Relaxed surfaces of Na2Pb2Ge2O7 (P-3)

Miller indices refer to the conventional cell with roughly a = 5.6 Å, c = 7.7 Å. A slab's termination, or an adsorbate's site, needn't be the most stable one. Unless it was free, the lattice is the bulk crystal's, which may come from another functional.

A (0001) slab (4 Ge, 4 Na, 14 O and 4 Pb atoms), relaxed in r2SCAN:
26
Lattice="5.542 0 0 -2.771 4.7995 0 0 0 28.9334" pbc="T T F"
Na 2.771 1.6 7.668
O -0.664 1.524 8.428
O 1.783 3.463 8.428
O -1.119 4.612 8.428
Ge 0 0 8.945
Pb 0 3.2 9.716
O 0 0 10.738
Pb 2.771 1.6 11.627
Ge 0 0 12.543
O 3.88 0.259 13.014
O 1.055 1.31 13.014
O 3.378 3.23 13.014
Na 0 3.2 14.057
Na 2.771 1.6 14.876
O -0.607 1.569 15.919
O 1.716 3.489 15.919
O -1.109 4.541 15.919
Ge 0 0 16.39
Pb 0 3.2 17.306
O 0 0 18.195
Pb 2.771 1.6 19.218
Ge 0 0 19.989
O 3.89 0.188 20.506
O 0.988 1.337 20.506
O 3.435 3.275 20.506
Na 0 3.2 21.265
